Relaxed surfaces of TaMo3 (Imma)

Miller indices refer to the conventional cell with roughly a = 3.2 Å, b = 4.5 Å, c = 18.1 Å. A slab's termination, or an adsorbate's site, needn't be the most stable one. Unless it was free, the lattice is the bulk crystal's, which may come from another functional.

A (001) slab (12 Mo and 4 Ta atoms), relaxed in r2SCAN:
16
Lattice="3.1799 0 0 0 4.4999 0 0 0 30.6941" pbc="T T F"
Ta 0 1.125 7.507
Mo 1.59 3.375 7.595
Mo 0 3.375 9.694
Mo 1.59 1.125 9.757
Mo 0 1.125 11.904
Mo 1.59 3.375 11.964
Ta 1.59 1.125 14.212
Mo 0 3.375 14.158
Mo 0 1.125 16.536
Ta 1.59 3.375 16.482
Mo 1.59 1.125 18.73
Mo 0 3.375 18.79
Mo 1.59 3.375 20.937
Mo 0 1.125 21
Mo 1.59 1.125 23.099
Ta 0 3.375 23.187

A (114) slab (30 Mo and 10 Ta atoms), relaxed in r2SCAN:
40
Lattice="5.5101 0 0 0.9152 10.4155 0 0 0 23.9633" pbc="T T F"
Ta 2.76 0.003 7.518
Mo 5.505 0.103 7.549
Mo 2.767 7.783 7.501
Ta 5.51 7.834 7.525
Mo 0.939 2.6 7.607
Mo 3.663 2.668 7.607
Mo 4.602 5.133 7.564
Mo 1.824 5.232 7.603
Mo 4.584 1.313 9.718
Mo 2.756 3.875 9.72
Mo 5.506 3.922 9.735
Mo 0.927 6.49 9.702
Ta 3.684 6.532 9.727
Ta 1.841 9.138 9.711
Mo 4.594 9.179 9.741
Mo 1.835 1.36 9.752
Mo 2.764 0.018 11.981
Mo 5.516 0.074 12.003
Mo 0.919 2.572 11.961
Mo 3.671 2.627 11.983
Ta 1.834 5.224 11.984
Mo 4.593 5.178 11.96
Ta 5.516 7.837 11.979
Mo 2.757 7.883 12.003
Mo 1.851 1.332 14.245
Mo 4.6 1.285 14.212
Mo 2.756 3.882 14.222
Ta 3.666 6.529 14.237
Mo 1.844 9.139 14.228
Mo 4.594 9.186 14.243
Ta 5.509 3.922 14.253
Mo 0.913 6.571 14.261
Mo 5.496 0.045 16.356
Mo 0.929 2.543 16.414
Ta 3.675 2.643 16.445
Ta 1.84 5.227 16.438
Mo 5.526 7.829 16.36
Mo 2.748 7.928 16.399
Mo 3.687 10.393 16.356
Mo 4.583 5.278 16.462

A (010) slab (30 Mo and 10 Ta atoms), relaxed in r2SCAN:
40
Lattice="3.1799 0 0 0 18.0561 0 0 0 23.8998" pbc="T T F"
Ta 0 1.113 7.485
Ta 1.59 7.915 7.485
Mo 0 10.238 7.5
Mo 1.59 16.846 7.5
Mo 1.59 3.444 7.563
Mo 0 5.584 7.563
Mo 1.59 12.397 7.574
Mo 0 14.687 7.574
Mo 1.59 1.167 9.681
Mo 0 3.373 9.692
Mo 1.59 5.655 9.692
Mo 0 7.861 9.681
Ta 1.59 10.152 9.709
Mo 0 12.454 9.696
Mo 1.59 14.63 9.696
Ta 0 16.932 9.709
Ta 0 1.137 11.95
Mo 1.59 3.445 11.95
Mo 0 5.583 11.95
Ta 1.59 7.891 11.95
Mo 0 10.216 11.95
Mo 1.59 12.421 11.95
Mo 0 14.663 11.95
Mo 1.59 16.868 11.95
Mo 1.59 1.167 14.218
Mo 0 3.373 14.208
Mo 1.59 5.655 14.208
Mo 0 7.861 14.218
Ta 1.59 10.152 14.19
Mo 0 12.454 14.204
Mo 1.59 14.63 14.204
Ta 0 16.932 14.19
Mo 1.59 3.444 16.337
Mo 0 5.584 16.337
Mo 1.59 12.397 16.326
Mo 0 14.687 16.326
Ta 0 1.113 16.415
Ta 1.59 7.915 16.415
Mo 0 10.238 16.4
Mo 1.59 16.846 16.4

A (011) slab (18 Mo and 6 Ta atoms), relaxed in r2SCAN:
24
Lattice="3.1799 0 0 1.5899 9.3042 0 0 0 27.4523" pbc="T T F"
Mo 3.18 3.972 7.675
Mo 1.59 2.008 8.056
Ta 1.59 9.048 8.57
Mo 3.18 6.831 9.132
Mo 1.59 4.7 9.6
Ta 3.18 2.445 10.228
Mo 1.59 0.206 10.733
Mo 1.59 7.378 11.241
Mo 3.18 5.192 11.823
Mo 1.59 3.056 12.366
Ta 3.18 0.796 12.919
Mo 3.18 7.86 13.47
Mo 1.59 5.797 13.982
Ta 3.18 3.556 14.533
Mo 1.59 1.297 15.086
Mo 1.59 8.465 15.629
Mo 3.18 6.279 16.211
Mo 1.59 4.147 16.719
Ta 3.18 1.908 17.224
Mo 3.18 8.957 17.853
Mo 1.59 6.826 18.32
Ta 3.18 4.609 18.882
Mo 1.59 2.345 19.397
Mo 3.18 0.381 19.778

A (112) slab (30 Mo and 10 Ta atoms), relaxed in r2SCAN:
40
Lattice="5.5101 0 0 -0.9199 9.3941 0 0 0 26.7558" pbc="T T F"
Mo 2.775 3.721 7.706
Mo 0.038 3.777 7.696
Mo 1.879 1.322 8.144
Ta 4.642 1.253 8.135
Ta 0.024 8.132 8.715
Mo 2.785 8.086 8.701
Mo 4.619 5.56 9.31
Mo 1.857 5.664 9.318
Mo 0.893 3.067 9.958
Mo 3.649 3.12 9.977
Ta 2.762 0.538 10.558
Mo 0.005 0.591 10.575
Mo 0.922 7.373 11.163
Ta 3.68 7.413 11.169
Mo 2.756 4.83 11.807
Mo 0.008 4.895 11.813
Mo 4.586 2.344 12.471
Mo 1.833 2.406 12.477
Ta 0.005 9.218 13.072
Mo 2.759 9.275 13.085
Mo 4.591 6.641 13.671
Ta 1.835 6.699 13.684
Mo 0.927 4.116 14.279
Mo 3.683 4.179 14.285
Mo 2.752 1.628 14.943
Mo 0.004 1.692 14.949
Mo 0.918 8.544 15.593
Ta 3.67 8.504 15.587
Mo 2.754 5.931 16.181
Ta -0.002 5.984 16.198
Mo 4.621 3.403 16.779
Mo 1.867 3.456 16.797
Mo 0.902 0.859 17.438
Mo 3.651 0.963 17.446
Ta 1.816 7.785 18.041
Mo 4.565 7.83 18.055
Mo 0.88 5.2 18.612
Ta 3.628 5.269 18.621
Mo -0.015 2.802 19.05
Mo 2.721 2.745 19.06

A (110) slab (24 Mo and 8 Ta atoms), relaxed in r2SCAN:
32
Lattice="5.5101 0 0 -2.755 9.028 0 0 0 23.9892" pbc="T T F"
Mo 1.859 1.238 7.579
Ta 4.684 1.162 7.6
Mo -0.852 5.554 7.663
Mo 1.903 5.609 7.676
Ta -1.828 7.918 8.708
Mo 0.935 7.857 8.717
Mo 0.961 3.357 8.759
Mo 3.719 3.439 8.785
Ta 2.741 1.119 10.036
Mo -0.016 1.162 10.05
Mo 2.718 5.602 10.039
Mo -0.039 5.664 10.039
Mo -0.925 3.389 11.32
Mo 1.824 3.442 11.329
Mo -0.919 7.84 11.325
Ta 1.832 7.896 11.331
Ta 0.928 1.132 12.658
Mo 3.678 1.188 12.664
Mo 0.936 5.586 12.66
Mo 3.685 5.639 12.669
Mo 2.798 3.364 13.95
Mo 2.776 7.866 13.939
Mo 0.041 3.426 13.95
Ta 0.019 7.909 13.954
Mo -0.959 5.589 15.204
Mo 1.799 5.671 15.23
Ta 4.588 1.11 15.281
Mo 1.825 1.171 15.273
Mo 0.857 3.419 16.314
Mo 3.612 3.474 16.327
Mo 0.901 7.79 16.41
Ta -1.924 7.866 16.389
